Relaxed structures from a DFT study of these cases:
- a single Co adatom on Si(111), with one CH3 on each top Si atom
- a 2-atom Co cluster on Si(111), with one CH3 on each top Si atom
- a 3-atom Co cluster on Si(111), with one CH3 on each top Si atom
- a 4-atom Co cluster on Si(111), with one CH3 on each top Si atom
- a 5-atom Co cluster on Si(111), with one CH3 on each top Si atom
- a 6-atom Co cluster on Si(111), with one CH3 on each top Si atom

They can include metastable forms and reference structures, such as a clean host or a free molecule. Learned potentials proposed many of the starting structures, and made any amorphous part.

A slab (C9Co2H36Si54, net moment 2 μB), relaxed in PBEsol with the first 27 atoms held:
101
Lattice="11.531 0 0 -5.7655 9.9861 0 0 0 29.4" pbc="T T F"
H 1.919 1.111 2
H 5.762 1.111 2
H 9.606 1.111 2
H -0.003 4.44 2
H 3.841 4.44 2
H 7.684 4.44 2
H -1.925 7.769 2
H 1.919 7.769 2
H 5.762 7.769 2
Si 1.919 1.111 3.496
Si 5.762 1.111 3.496
Si 9.606 1.111 3.496
Si -0.003 4.44 3.496
Si 3.841 4.44 3.496
Si 7.684 4.44 3.496
Si -1.925 7.769 3.496
Si 1.919 7.769 3.496
Si 5.762 7.769 3.496
Si 3.841 0.002 4.28
Si 7.684 0.002 4.28
Si 11.528 0.002 4.28
Si 1.919 3.33 4.28
Si 5.762 3.33 4.28
Si 9.606 3.33 4.28
Si -0.003 6.659 4.28
Si 3.841 6.659 4.28
Si 7.684 6.659 4.28
Si 1.87 3.272 6.625
Si 5.721 3.307 6.609
Si 9.609 3.309 6.643
Si 3.825 6.499 6.595
Si -0.001 6.669 6.625
Si 7.686 6.656 6.625
Si 5.652 9.93 6.647
Si -1.957 9.985 6.625
Si 1.907 9.977 6.606
Si 3.758 8.702 7.268
Si 3.811 2.209 7.416
Si 7.654 2.267 7.378
Si 1.876 5.494 7.417
Si 5.792 5.514 7.405
Si -1.91 5.551 7.417
Si -3.888 8.889 7.404
Si -0.015 8.898 7.404
Si -0.008 2.193 7.527
Co 9.506 0.927 7.936
Co 0.183 0.288 9.172
Si 3.913 8.973 9.575
Si 7.79 2.284 9.705
Si 5.809 5.604 9.741
Si -3.747 8.909 9.723
Si 0.078 8.956 9.741
Si 3.904 2.261 9.757
Si 0.153 2.497 9.84
Si -1.891 5.657 9.761
Si 2.012 5.665 9.756
Si 9.794 1.243 10.436
Si 5.83 7.868 10.446
Si 5.866 1.185 10.518
Si 3.896 4.49 10.539
Si 7.747 4.503 10.53
Si 2.038 7.906 10.511
Si 1.968 1.195 10.557
Si 0.065 4.678 10.619
Si -1.835 7.87 10.567
C 9.655 1.059 12.332
C 5.833 1.166 12.423
C 3.894 4.487 12.445
C 7.743 4.473 12.435
C 2.014 7.866 12.415
C 5.771 7.888 12.351
C 1.948 1.106 12.46
C 0.054 4.602 12.519
C -1.877 7.85 12.467
H 8.602 0.961 12.64
H 10.212 0.185 12.701
H 6.345 7.03 12.739
H 4.74 7.807 12.731
H 2.506 0.236 12.841
H 6.465 0.359 12.827
H 0.915 1.045 12.836
H 4.806 1.01 12.787
H 10.069 1.962 12.809
H 6.198 2.122 12.833
H 4.558 3.7 12.836
H 8.413 3.686 12.815
H 2.881 4.303 12.836
H 6.732 4.282 12.827
H 8.087 5.439 12.838
H 4.243 5.455 12.839
H 2.655 7.059 12.803
H -2.901 7.676 12.834
H 0.989 7.69 12.779
H 2.367 8.82 12.836
H 6.219 8.809 12.754
H 2.41 2.015 12.878
H 0.708 3.787 12.868
H -0.962 4.413 12.899
H -1.233 7.046 12.859
H -1.519 8.806 12.878
H 0.421 5.543 12.958

A slab (C9Co2H36Si54, net moment 1.5 μB), relaxed in rev-vdW-DF2 with the first 27 atoms held:
101
Lattice="11.531 0 0 -5.7655 9.9861 0 0 0 29.4" pbc="T T F"
H 1.919 1.111 2
H 5.762 1.111 2
H 9.606 1.111 2
H -0.003 4.44 2
H 3.841 4.44 2
H 7.684 4.44 2
H -1.925 7.769 2
H 1.919 7.769 2
H 5.762 7.769 2
Si 1.919 1.111 3.496
Si 5.762 1.111 3.496
Si 9.606 1.111 3.496
Si -0.003 4.44 3.496
Si 3.841 4.44 3.496
Si 7.684 4.44 3.496
Si -1.925 7.769 3.496
Si 1.919 7.769 3.496
Si 5.762 7.769 3.496
Si 3.841 0.002 4.28
Si 7.684 0.002 4.28
Si 11.528 0.002 4.28
Si 1.919 3.33 4.28
Si 5.762 3.33 4.28
Si 9.606 3.33 4.28
Si -0.003 6.659 4.28
Si 3.841 6.659 4.28
Si 7.684 6.659 4.28
Si 1.904 3.301 6.632
Si 5.757 3.3 6.639
Si -1.932 3.404 6.622
Si 3.849 6.53 6.609
Si -3.853 6.679 6.637
Si 0.018 6.682 6.636
Si -1.936 9.981 6.64
Si 1.937 9.974 6.638
Si 5.701 9.98 6.67
Si 3.827 2.204 7.444
Si 7.719 2.25 7.407
Si -0.054 2.26 7.428
Si 1.9 5.516 7.448
Si 5.798 5.516 7.445
Si -1.913 5.608 7.436
Si 3.796 8.716 7.355
Si -3.875 8.895 7.449
Si 0.007 8.896 7.44
Co 9.555 0.849 8.232
Co 0.034 0.04 9.716
Si 3.867 8.787 9.69
Si 3.87 2.193 9.799
Si 7.79 2.176 9.757
Si 0.103 2.325 9.768
Si 5.809 5.55 9.798
Si -1.896 5.57 9.792
Si 1.972 5.562 9.807
Si -3.766 8.832 9.796
Si 0.044 8.886 9.793
Si 5.834 1.117 10.56
Si 9.748 1.115 10.628
Si 3.886 4.428 10.585
Si 7.744 4.412 10.561
Si 0.029 4.498 10.628
Si -1.859 7.779 10.629
Si 1.965 7.796 10.609
Si 5.818 7.771 10.633
Si 1.95 1.122 10.661
C 5.808 1.112 12.476
C 9.58 1.078 12.534
C 0.027 4.45 12.538
C 3.877 4.444 12.501
C 7.745 4.408 12.477
C 5.796 7.734 12.547
C -1.888 7.771 12.54
C 1.952 7.781 12.521
C 1.984 1.128 12.576
H 4.783 0.962 12.845
H 10.075 0.183 12.938
H 6.435 0.305 12.881
H 8.533 1.09 12.863
H 6.177 2.065 12.882
H 0.667 3.633 12.901
H 8.402 3.621 12.872
H 4.527 3.654 12.905
H 6.733 4.234 12.87
H -0.987 4.293 12.93
H 2.863 4.28 12.892
H 4.238 5.409 12.885
H 8.096 5.374 12.868
H 6.309 6.844 12.938
H -1.257 6.963 12.935
H 2.591 6.977 12.913
H -2.911 7.614 12.912
H 0.933 7.621 12.903
H 4.765 7.726 12.93
H 6.296 8.627 12.949
H -1.517 8.723 12.944
H 2.318 8.735 12.924
H 2.494 0.234 12.965
H 0.957 1.124 12.97
H 2.505 2.013 12.969
H 10.084 1.962 12.953
H 0.413 5.392 12.953

A slab (C9Co2H36Si54, net moment 4 μB), relaxed in PBEsol with the first 27 atoms held:
101
Lattice="11.531 0 0 -5.7655 9.9861 0 0 0 29.4" pbc="T T F"
H 1.919 1.111 2
H 5.762 1.111 2
H 9.606 1.111 2
H -0.003 4.44 2
H 3.841 4.44 2
H 7.684 4.44 2
H -1.925 7.769 2
H 1.919 7.769 2
H 5.762 7.769 2
Si 1.919 1.111 3.496
Si 5.762 1.111 3.496
Si 9.606 1.111 3.496
Si -0.003 4.44 3.496
Si 3.841 4.44 3.496
Si 7.684 4.44 3.496
Si -1.925 7.769 3.496
Si 1.919 7.769 3.496
Si 5.762 7.769 3.496
Si 3.841 0.002 4.28
Si 7.684 0.002 4.28
Si 11.528 0.002 4.28
Si 1.919 3.33 4.28
Si 5.762 3.33 4.28
Si 9.606 3.33 4.28
Si -0.003 6.659 4.28
Si 3.841 6.659 4.28
Si 7.684 6.659 4.28
Si 3.843 0.008 6.622
Si 7.681 0.003 6.624
Si 11.525 0.004 6.626
Si 1.918 3.33 6.627
Si 5.764 3.327 6.625
Si 9.606 3.33 6.626
Si -3.845 6.659 6.625
Si -0.003 6.659 6.625
Si 3.839 6.658 6.626
Si -0.004 2.221 7.411
Si 3.84 2.225 7.411
Si 7.686 2.219 7.41
Si -1.924 5.549 7.406
Si 1.918 5.549 7.409
Si 5.763 5.546 7.399
Si -3.844 8.883 7.394
Si -0.006 8.879 7.404
Si 3.836 8.879 7.404
Si 5.765 5.53 9.746
Si -3.823 8.893 9.738
Si -0.002 8.882 9.749
Si -0.009 2.219 9.759
Si 3.843 2.229 9.759
Si 7.687 2.215 9.759
Si -1.922 5.548 9.752
Si 1.916 5.549 9.757
Si 3.826 8.882 9.752
Si 1.92 1.12 10.546
Si 5.762 1.112 10.547
Si -0.004 4.438 10.548
Si 7.691 4.435 10.545
Si -1.919 7.766 10.54
Si 1.909 7.764 10.548
Si 5.776 7.771 10.458
Si 9.606 1.107 10.564
Si 3.836 4.447 10.558
C 7.69 4.428 12.449
C -1.943 7.771 12.445
C 1.859 7.778 12.447
C 5.776 7.78 12.384
C 1.933 1.129 12.45
C 5.765 1.112 12.451
C 9.612 1.103 12.471
C -0.009 4.44 12.452
C 3.849 4.452 12.462
H 5.093 6.933 12.691
H 5.388 8.79 12.7
H 5.125 0.307 12.845
H 2.949 0.957 12.837
H 6.782 0.959 12.843
H 1.585 2.101 12.834
H 5.388 2.069 12.844
H -0.631 3.62 12.844
H 7.056 3.615 12.838
H 1.01 4.314 12.849
H 8.709 4.279 12.839
H -0.409 5.388 12.843
H -2.578 6.958 12.833
H 1.21 6.976 12.832
H 6.792 7.621 12.789
H -2.332 8.725 12.834
H 1.472 8.739 12.822
H 9.029 0.265 12.889
H 1.274 0.351 12.869
H 10.637 1.016 12.865
H 9.185 2.04 12.862
H 3.195 3.659 12.858
H 4.864 4.274 12.85
H 3.5 5.413 12.88
H 7.308 5.376 12.858
H -0.929 7.629 12.851
H 2.859 7.631 12.906
Co 4.944 7.832 14.343
Co 4.024 7.875 16.083

A slab (C9Co2H36Si54, net moment 4 μB), relaxed in rev-vdW-DF2 with the first 27 atoms held:
101
Lattice="11.531 0 0 -5.7655 9.9861 0 0 0 29.4" pbc="T T F"
H 1.919 1.111 2
H 5.762 1.111 2
H 9.606 1.111 2
H -0.003 4.44 2
H 3.841 4.44 2
H 7.684 4.44 2
H -1.925 7.769 2
H 1.919 7.769 2
H 5.762 7.769 2
Si 1.919 1.111 3.496
Si 5.762 1.111 3.496
Si 9.606 1.111 3.496
Si -0.003 4.44 3.496
Si 3.841 4.44 3.496
Si 7.684 4.44 3.496
Si -1.925 7.769 3.496
Si 1.919 7.769 3.496
Si 5.762 7.769 3.496
Si 3.841 0.002 4.28
Si 7.684 0.002 4.28
Si 11.528 0.002 4.28
Si 1.919 3.33 4.28
Si 5.762 3.33 4.28
Si 9.606 3.33 4.28
Si -0.003 6.659 4.28
Si 3.841 6.659 4.28
Si 7.684 6.659 4.28
Si 3.842 0.006 6.634
Si 7.682 0.001 6.636
Si 11.525 0.003 6.637
Si 1.917 3.329 6.637
Si 5.762 3.326 6.635
Si 9.605 3.329 6.637
Si -3.845 6.659 6.636
Si -0.003 6.658 6.636
Si 3.838 6.658 6.637
Si -0.005 2.22 7.434
Si 3.839 2.224 7.433
Si 7.684 2.219 7.432
Si -1.925 5.548 7.429
Si 1.918 5.547 7.429
Si 5.763 5.545 7.42
Si -3.845 8.882 7.418
Si -0.006 8.878 7.426
Si 3.838 8.877 7.428
Si -0.006 2.22 9.792
Si 3.84 2.225 9.792
Si 7.685 2.214 9.79
Si -1.924 5.547 9.786
Si 1.914 5.55 9.785
Si 5.764 5.528 9.775
Si -3.83 8.89 9.772
Si -0.006 8.882 9.781
Si 3.827 8.882 9.787
Si 5.771 7.763 10.504
Si 1.917 1.117 10.587
Si 5.76 1.111 10.588
Si 9.607 1.11 10.597
Si -0.004 4.439 10.587
Si 3.834 4.446 10.591
Si 7.689 4.433 10.583
Si -1.923 7.766 10.58
Si 1.906 7.766 10.58
C 5.8 7.758 12.438
C 1.92 1.127 12.502
C 5.752 1.099 12.502
C 9.582 1.105 12.51
C -0.004 4.445 12.503
C 3.854 4.448 12.507
C 7.69 4.425 12.499
C 1.867 7.749 12.487
C -1.946 7.771 12.496
H 5.121 6.941 12.782
H 6.822 7.587 12.812
H 5.437 8.766 12.766
H 1.272 0.341 12.916
H 5.125 0.282 12.886
H 8.897 0.335 12.896
H 10.571 0.898 12.943
H 2.934 0.97 12.897
H 6.766 0.959 12.901
H 5.358 2.044 12.902
H 1.554 2.09 12.886
H 9.247 2.076 12.901
H -0.586 3.602 12.901
H 7.075 3.602 12.889
H 3.209 3.651 12.904
H 4.871 4.273 12.886
H 8.71 4.297 12.888
H 1.019 4.366 12.897
H -0.443 5.374 12.894
H 3.501 5.403 12.925
H 7.291 5.364 12.907
H -2.548 6.938 12.886
H 1.193 6.963 12.856
H 2.862 7.556 12.923
H -0.93 7.667 12.904
H -2.369 8.708 12.885
H 1.524 8.709 12.901
Co 5.045 7.973 14.533
Co 3.993 8.332 16.173

A slab (C9Co3H36Si54, net moment 2 μB), relaxed in r2SCAN+rVV10 with the first 27 atoms held:
102
Lattice="11.531 0 0 -5.7655 9.9861 0 0 0 29.4" pbc="T T F"
H 1.919 1.111 2
H 5.762 1.111 2
H 9.606 1.111 2
H -0.003 4.44 2
H 3.841 4.44 2
H 7.684 4.44 2
H -1.925 7.769 2
H 1.919 7.769 2
H 5.762 7.769 2
Si 1.919 1.111 3.496
Si 5.762 1.111 3.496
Si 9.606 1.111 3.496
Si -0.003 4.44 3.496
Si 3.841 4.44 3.496
Si 7.684 4.44 3.496
Si -1.925 7.769 3.496
Si 1.919 7.769 3.496
Si 5.762 7.769 3.496
Si 3.841 0.002 4.28
Si 7.684 0.002 4.28
Si 11.528 0.002 4.28
Si 1.919 3.33 4.28
Si 5.762 3.33 4.28
Si 9.606 3.33 4.28
Si -0.003 6.659 4.28
Si 3.841 6.659 4.28
Si 7.684 6.659 4.28
Si 3.846 0.001 6.633
Si 7.676 0.005 6.633
Si 11.522 0.011 6.641
Si 1.93 3.313 6.628
Si 5.762 3.326 6.637
Si 9.598 3.33 6.631
Si -3.838 6.649 6.645
Si -0.025 6.679 6.619
Si 3.892 6.69 6.606
Si 1.947 5.579 7.224
Si -0.01 2.237 7.43
Si 3.852 2.21 7.446
Si 7.682 2.219 7.433
Si -1.913 5.535 7.446
Si 5.766 5.538 7.434
Si -3.846 8.882 7.406
Si 0 8.886 7.445
Si 3.827 8.889 7.431
Si 1.773 5.556 9.506
Si -3.887 8.91 9.748
Si -0.057 2.239 9.794
Si 3.872 2.17 9.814
Si 7.686 2.229 9.79
Si -1.905 5.514 9.81
Si 5.717 5.531 9.787
Si 3.803 8.849 9.787
Si -0.017 8.884 9.808
Co 1.906 3.392 9.967
Co 0.035 6.629 10.39
Si 5.747 7.761 10.546
Si 1.92 1.105 10.649
Si 5.799 1.09 10.627
Si 9.591 1.09 10.584
Si 3.793 4.451 10.644
Si 7.672 4.452 10.582
Si -1.987 7.818 10.593
Si 1.978 7.687 10.724
Si 0.022 4.405 10.835
Co 2.003 5.513 11.715
C 5.807 1.054 12.528
C 9.604 1.103 12.486
C 7.618 4.413 12.484
C -2 7.767 12.505
C 5.762 7.78 12.451
C 1.951 1.013 12.554
C 3.896 4.455 12.588
C 2.143 7.752 12.654
H 6.914 3.655 12.83
C -0.104 4.299 12.762
H 6.761 7.574 12.839
H 5.45 8.754 12.833
H 1.399 0.156 12.943
H 5.169 0.249 12.896
H 8.938 0.337 12.887
H 2.981 0.939 12.908
H 6.818 0.888 12.903
H 10.608 0.912 12.87
H 5.446 1.993 12.948
H 9.273 2.07 12.868
H 3.798 3.427 12.939
H 8.598 4.173 12.9
H 4.843 4.876 12.927
H 7.304 5.375 12.892
H -2.623 6.944 12.859
H 5.079 7.031 12.853
H -0.988 7.597 12.886
H -2.377 8.695 12.939
H 1.526 1.926 12.974
H 3.128 8.074 12.989
H 1.383 8.45 13.015
H -0.29 3.276 13.096
H -0.888 4.958 13.136
H 3.125 5.016 13.177
H 1.904 6.815 13.211
H 0.828 4.606 13.278

A slab (C9Co3H36Si54, net moment 2 μB), relaxed in r2SCAN+rVV10 with the first 27 atoms held:
102
Lattice="11.531 0 0 -5.7655 9.9861 0 0 0 29.4" pbc="T T F"
H 1.919 1.111 2
H 5.762 1.111 2
H 9.606 1.111 2
H -0.003 4.44 2
H 3.841 4.44 2
H 7.684 4.44 2
H -1.925 7.769 2
H 1.919 7.769 2
H 5.762 7.769 2
Si 1.919 1.111 3.496
Si 5.762 1.111 3.496
Si 9.606 1.111 3.496
Si -0.003 4.44 3.496
Si 3.841 4.44 3.496
Si 7.684 4.44 3.496
Si -1.925 7.769 3.496
Si 1.919 7.769 3.496
Si 5.762 7.769 3.496
Si 3.841 0.002 4.28
Si 7.684 0.002 4.28
Si 11.528 0.002 4.28
Si 1.919 3.33 4.28
Si 5.762 3.33 4.28
Si 9.606 3.33 4.28
Si -0.003 6.659 4.28
Si 3.841 6.659 4.28
Si 7.684 6.659 4.28
Si 7.686 0.009 6.629
Si 1.917 3.273 6.608
Si 5.764 3.33 6.631
Si 9.599 3.336 6.635
Si 7.679 6.649 6.634
Si -0.017 6.661 6.629
Si 3.873 6.67 6.615
Si -1.917 9.982 6.643
Si 5.744 9.981 6.643
Si 1.938 5.515 7.231
Si -0.02 2.219 7.423
Si 3.849 2.222 7.429
Si 7.681 2.224 7.43
Si -1.933 5.549 7.444
Si 5.765 5.535 7.445
Si -3.85 8.87 7.404
Si 0.017 8.877 7.439
Si 3.814 8.874 7.449
Si 2.018 5.708 9.513
Si -3.806 8.888 9.748
Si -0.007 2.242 9.771
Si 7.685 2.218 9.785
Si 3.829 2.259 9.783
Si -1.977 5.54 9.813
Si 5.753 5.556 9.806
Si 0.052 8.904 9.806
Si 3.756 8.858 9.81
Co 0.064 6.63 10.019
Si 1.911 1.118 10.542
Co 3.768 6.664 10.512
Si 5.749 1.136 10.581
Si 9.606 1.097 10.575
Si 0.044 4.44 10.621
Si 7.651 4.425 10.621
Si -1.935 7.766 10.65
Si 5.814 7.795 10.571
Si 3.755 4.42 10.734
Si 1.843 7.748 10.955
Co 1.832 5.399 11.687
C 1.833 1.079 12.444
C 5.725 1.227 12.479
C 9.591 1.156 12.481
C 7.727 4.443 12.521
C 5.732 7.691 12.482
C 0.04 4.333 12.578
C -2.033 7.861 12.552
C 3.739 4.235 12.667
H 0.841 0.757 12.767
H 10.038 2.081 12.845
H 5.952 2.244 12.802
H 4.719 7.403 12.796
C 1.745 8.131 12.84
H 10.147 0.32 12.909
H 2.563 0.387 12.866
H 6.462 0.56 12.924
H 4.743 0.961 12.874
H 8.569 1.111 12.86
H 2.012 2.068 12.867
H 8.392 3.661 12.89
H -0.946 4.684 12.888
H 8.098 5.406 12.877
H 6.418 6.933 12.863
H -3.061 7.812 12.913
H -1.596 8.796 12.909
H 3.797 3.192 12.976
H 0.211 3.327 12.958
H 6.742 4.279 12.961
H -1.463 7.043 12.996
H 5.964 8.644 12.962
H 4.591 4.786 13.068
H 0.72 8.352 13.138
H 2.394 8.964 13.115
H 2.862 4.655 13.213
H 0.717 5.01 13.167
H 2.08 7.267 13.429

A slab (C9Co3H36Si54, net moment 3.5 μB), relaxed in r2SCAN+rVV10 with the first 27 atoms held:
102
Lattice="11.531 0 0 -5.7655 9.9861 0 0 0 29.4" pbc="T T F"
H 1.919 1.111 2
H 5.762 1.111 2
H 9.606 1.111 2
H -0.003 4.44 2
H 3.841 4.44 2
H 7.684 4.44 2
H -1.925 7.769 2
H 1.919 7.769 2
H 5.762 7.769 2
Si 1.919 1.111 3.496
Si 5.762 1.111 3.496
Si 9.606 1.111 3.496
Si -0.003 4.44 3.496
Si 3.841 4.44 3.496
Si 7.684 4.44 3.496
Si -1.925 7.769 3.496
Si 1.919 7.769 3.496
Si 5.762 7.769 3.496
Si 3.841 0.002 4.28
Si 7.684 0.002 4.28
Si 11.528 0.002 4.28
Si 1.919 3.33 4.28
Si 5.762 3.33 4.28
Si 9.606 3.33 4.28
Si -0.003 6.659 4.28
Si 3.841 6.659 4.28
Si 7.684 6.659 4.28
Si 7.679 -0.001 6.636
Si -1.925 3.338 6.636
Si 1.926 3.274 6.605
Si 5.782 3.318 6.633
Si -3.836 6.66 6.633
Si -0.037 6.678 6.615
Si 3.893 6.68 6.605
Si -1.919 9.98 6.631
Si 11.511 0.015 6.673
Si 1.939 5.537 7.165
Si 3.86 2.212 7.412
Si 7.704 2.211 7.446
Si 5.781 5.537 7.41
Si -3.845 8.879 7.425
Si -0.009 2.258 7.473
Si -1.929 5.542 7.462
Si 0.002 8.886 7.457
Si 3.81 8.866 7.466
Si 1.721 5.64 9.412
Si 3.841 2.213 9.754
Si 7.711 2.213 9.808
Si -0.001 2.324 9.844
Si -1.861 5.557 9.829
Si 5.77 5.559 9.75
Si 0.028 8.832 9.823
Si 3.781 8.841 9.835
Si -3.816 8.871 9.774
Si 3.806 4.459 10.498
Co 0.045 6.634 10.537
Si 5.765 7.767 10.549
Si 1.916 1.127 10.552
Si 5.771 1.103 10.585
Si 9.652 1.093 10.574
Si 7.7 4.449 10.588
Si -1.942 7.79 10.773
Si -0.023 4.422 11.111
Si 1.951 7.79 11.063
Co 2.031 5.485 11.461
C 3.685 4.521 12.431
C 5.735 7.649 12.449
C 9.866 0.942 12.472
C 1.988 1.212 12.453
C 5.71 1.296 12.483
C 7.477 4.38 12.48
C -2.298 7.987 12.647
H 5.159 2.202 12.733
H 6.412 4.337 12.709
H 4.173 9.879 12.743
H 2.972 0.925 12.827
H -0.741 1.425 12.777
H 1.788 2.239 12.771
H -1.641 3.326 12.779
C -0.776 3.977 12.816
Co 0.564 6.689 12.819
H 6.497 6.959 12.811
H 4.76 7.274 12.768
C 1.984 8.612 12.823
H 1.923 9.696 12.793
H 1.245 0.565 12.921
H 6.704 1.4 12.917
H 3.626 3.521 12.858
H 7.936 3.493 12.913
H 2.776 5.052 12.938
H 4.526 5.06 12.864
H -3.195 8.569 12.864
H 5.901 8.616 12.926
H 5.214 0.453 12.967
H 7.899 5.252 12.98
H 9.055 1.38 13.056
H -2.411 7.001 13.101
H -1.453 8.482 13.137
H -1.082 4.915 13.294
H 2.888 8.324 13.363
H -0.015 3.518 13.452
H 1.123 8.34 13.496

A slab (C9Co3H36Si54, net moment 0.5 μB), relaxed in PBEsol with the first 27 atoms held:
102
Lattice="11.531 0 0 -5.7655 9.9861 0 0 0 29.4" pbc="T T F"
H 1.919 1.111 2
H 5.762 1.111 2
H 9.606 1.111 2
H -0.003 4.44 2
H 3.841 4.44 2
H 7.684 4.44 2
H -1.925 7.769 2
H 1.919 7.769 2
H 5.762 7.769 2
Si 1.919 1.111 3.496
Si 5.762 1.111 3.496
Si 9.606 1.111 3.496
Si -0.003 4.44 3.496
Si 3.841 4.44 3.496
Si 7.684 4.44 3.496
Si -1.925 7.769 3.496
Si 1.919 7.769 3.496
Si 5.762 7.769 3.496
Si 3.841 0.002 4.28
Si 7.684 0.002 4.28
Si 11.528 0.002 4.28
Si 1.919 3.33 4.28
Si 5.762 3.33 4.28
Si 9.606 3.33 4.28
Si -0.003 6.659 4.28
Si 3.841 6.659 4.28
Si 7.684 6.659 4.28
Si 7.685 0.008 6.625
Si 1.92 3.272 6.612
Si 5.764 3.326 6.628
Si 9.6 3.335 6.633
Si 7.68 6.635 6.633
Si -0.023 6.672 6.623
Si 3.877 6.678 6.61
Si -1.915 9.969 6.637
Si 5.741 9.968 6.641
Si 1.933 5.529 7.211
Si -0.018 2.209 7.403
Si 3.852 2.207 7.414
Si 7.683 2.223 7.426
Si -1.921 5.549 7.448
Si 5.756 5.53 7.443
Si -3.849 8.856 7.396
Si 0.02 8.877 7.449
Si 3.807 8.874 7.458
Si 2.025 5.775 9.482
Si 0.004 2.18 9.741
Si -3.796 8.824 9.736
Si 3.836 2.18 9.759
Si 7.689 2.233 9.779
Si -1.928 5.537 9.816
Si 5.718 5.545 9.799
Si 0.119 8.843 9.816
Si 3.694 8.818 9.823
Co 0.084 6.614 10.168
Si 1.914 1.056 10.523
Si 5.788 1.099 10.582
Si 9.588 1.079 10.567
Si 0.076 4.365 10.63
Si 7.661 4.447 10.614
Co 3.755 6.683 10.56
Si 5.773 7.82 10.574
Si 3.763 4.362 10.674
Si -1.889 7.785 10.677
Si 1.825 7.575 11.24
Co 1.901 5.233 11.62
C 1.839 1.062 12.422
C 9.63 1.232 12.466
C 5.688 1.299 12.468
C 7.733 4.467 12.513
C 5.731 7.703 12.484
C 3.654 4.328 12.617
C 0.146 4.357 12.571
C -2.063 7.899 12.573
H 5.751 2.37 12.712
H 0.857 0.698 12.76
H 1.968 2.085 12.807
H 10.126 2.172 12.751
H 4.731 7.351 12.808
H 2.613 0.418 12.865
H 10.178 0.397 12.929
H 4.727 0.925 12.854
H 8.612 1.253 12.884
H 8.459 3.726 12.881
H -0.814 4.785 12.901
H 8.045 5.462 12.869
H 6.474 6.982 12.857
H -3.114 7.881 12.897
H -1.609 8.836 12.934
H 6.499 0.775 12.993
H 0.306 3.38 13.05
H 6.753 4.234 12.958
H 4.594 4.772 12.983
C 1.738 8.372 12.965
H 5.907 8.679 12.963
H 2.282 9.325 13.016
H 3.527 3.326 13.052
H 2.883 5.022 13.118
H 0.878 5.107 13.065
H -1.523 7.066 13.051
H 0.69 8.527 13.262
H 2.201 7.671 13.678

A slab (C9Co3H36Si54, net moment 0.5 μB), relaxed in rev-vdW-DF2 with the first 27 atoms held:
102
Lattice="11.531 0 0 -5.7655 9.9861 0 0 0 29.4" pbc="T T F"
H 1.919 1.111 2
H 5.762 1.111 2
H 9.606 1.111 2
H -0.003 4.44 2
H 3.841 4.44 2
H 7.684 4.44 2
H -1.925 7.769 2
H 1.919 7.769 2
H 5.762 7.769 2
Si 1.919 1.111 3.496
Si 5.762 1.111 3.496
Si 9.606 1.111 3.496
Si -0.003 4.44 3.496
Si 3.841 4.44 3.496
Si 7.684 4.44 3.496
Si -1.925 7.769 3.496
Si 1.919 7.769 3.496
Si 5.762 7.769 3.496
Si 3.841 0.002 4.28
Si 7.684 0.002 4.28
Si 11.528 0.002 4.28
Si 1.919 3.33 4.28
Si 5.762 3.33 4.28
Si 9.606 3.33 4.28
Si -0.003 6.659 4.28
Si 3.841 6.659 4.28
Si 7.684 6.659 4.28
Si 7.685 0.007 6.637
Si 1.919 3.273 6.621
Si 5.764 3.327 6.64
Si 9.6 3.334 6.643
Si 7.681 6.637 6.645
Si -0.022 6.671 6.634
Si 3.876 6.676 6.62
Si -1.915 9.971 6.65
Si 5.742 9.97 6.652
Si 1.934 5.526 7.236
Si -0.018 2.21 7.429
Si 3.851 2.209 7.438
Si 7.683 2.223 7.447
Si -3.849 8.857 7.422
Si -1.922 5.547 7.469
Si 5.757 5.532 7.466
Si 0.019 8.878 7.47
Si 3.809 8.873 7.478
Si 2.017 5.765 9.515
Si -0.003 2.183 9.777
Si 3.835 2.185 9.793
Si 7.687 2.231 9.809
Si -1.94 5.534 9.848
Si 5.727 5.545 9.835
Si -3.807 8.835 9.774
Si 0.103 8.851 9.848
Si 3.705 8.824 9.853
Co 0.082 6.621 10.204
Si 1.911 1.067 10.566
Si 5.784 1.101 10.619
Si 9.584 1.077 10.604
Co 3.743 6.684 10.594
Si 5.776 7.818 10.625
Si 0.035 4.361 10.684
Si 3.786 4.356 10.731
Si 7.662 4.44 10.655
Si -1.906 7.79 10.712
Si 1.818 7.569 11.294
Co 1.893 5.203 11.651
C 1.839 1.079 12.475
C 9.613 1.2 12.515
C 5.705 1.282 12.518
C 5.748 7.718 12.548
C 0.085 4.344 12.641
C 7.741 4.458 12.564
C -2.043 7.89 12.621
C 3.722 4.302 12.689
H 0.858 0.72 12.819
H 10.111 2.127 12.827
H 5.805 2.344 12.781
H 2.61 0.436 12.919
H 4.74 0.93 12.908
H 8.593 1.222 12.922
H 1.972 2.1 12.857
H 8.453 3.706 12.93
H 8.07 5.444 12.922
H 6.472 6.98 12.917
H 4.746 7.402 12.892
H 10.148 0.353 12.967
H 6.502 0.727 13.024
H 6.761 4.242 13.012
H -0.865 4.786 12.974
H -3.085 7.874 12.969
H 5.966 8.689 13.015
H -1.579 8.819 12.984
H 3.645 3.288 13.1
H 0.225 3.361 13.107
H 4.644 4.78 13.051
H 0.835 5.058 13.134
H -1.501 7.051 13.082
C 1.743 8.301 13.061
H 2.922 4.93 13.199
H 2.286 9.248 13.159
H 0.701 8.441 13.38
H 2.213 7.569 13.736
